Relaxed crystal structures

Sr6P3N (R-3), relaxed in r2SCAN+rVV10:
{"group": "R-3", "cell": {"a": 12.559, "c": 13.714}, "sites": [["Sr", "18f", 0.0309, 0.1982, 0.4007], ["Sr", "18f", 0.0307, 0.1861, 0.8944], ["P", "18f", 0.0477, 0.2708, 0.1897], ["N", "3a", 0, 0, 0], ["N", "3b", 0, 0, 0.5]]}

RuOsP4 (P2/m), relaxed in r2SCAN+rVV10:
{"group": "P2/m", "cell": {"a": 5.101, "b": 2.913, "c": 5.895, "beta": 89.94}, "sites": [["Ru", "1a", 0, 0, 0], ["Os", "1h", 0.5, 0.5, 0.5], ["P", "2m", 0.1625, 0, 0.3727], ["P", "2n", 0.6632, 0.5, 0.1264]]}

B2AsP (Pmc21), relaxed in r2SCAN+rVV10:
{"group": "Pmc2_1", "cell": {"a": 3.27, "b": 5.669, "c": 5.425}, "sites": [["B", "2a", 0, 0.3436, 0.006], ["B", "2b", 0.5, 0.823, 0.9881], ["P", "2a", 0, 0.3369, 0.3712], ["As", "2b", 0.5, 0.8305, 0.3709]]}

B4AsP3 (Pmn21), relaxed in r2SCAN+rVV10:
{"group": "Pmn2_1", "cell": {"a": 6.454, "b": 5.59, "c": 5.356}, "sites": [["As", "2a", 0, 0.8342, 0], ["P", "2a", 0, 0.1708, 0.4986], ["P", "4b", 0.2505, 0.3348, -0.001], ["B", "2a", 0, 0.8369, 0.3872], ["B", "2a", 0, 0.1802, 0.868], ["B", "4b", 0.2413, 0.3386, 0.3687]]}

B2AsP (P3m1), relaxed in r2SCAN+rVV10:
{"group": "P3m1", "cell": {"a": 3.274, "c": 16.289}, "sites": [["B", "1b", "1/3", "2/3", 0], ["P", "1b", "1/3", "2/3", 0.1207], ["B", "1c", "2/3", "1/3", 0.1608], ["P", "1c", "2/3", "1/3", 0.2825], ["B", "1b", "1/3", "2/3", 0.3227], ["P", "1b", "1/3", "2/3", 0.4447], ["B", "1c", "2/3", "1/3", 0.4839], ["As", "1c", "2/3", "1/3", 0.6123], ["B", "1b", "1/3", "2/3", 0.6564], ["As", "1b", "1/3", "2/3", 0.7838], ["B", "1c", "2/3", "1/3", 0.8279], ["As", "1c", "2/3", "1/3", 0.955]]}
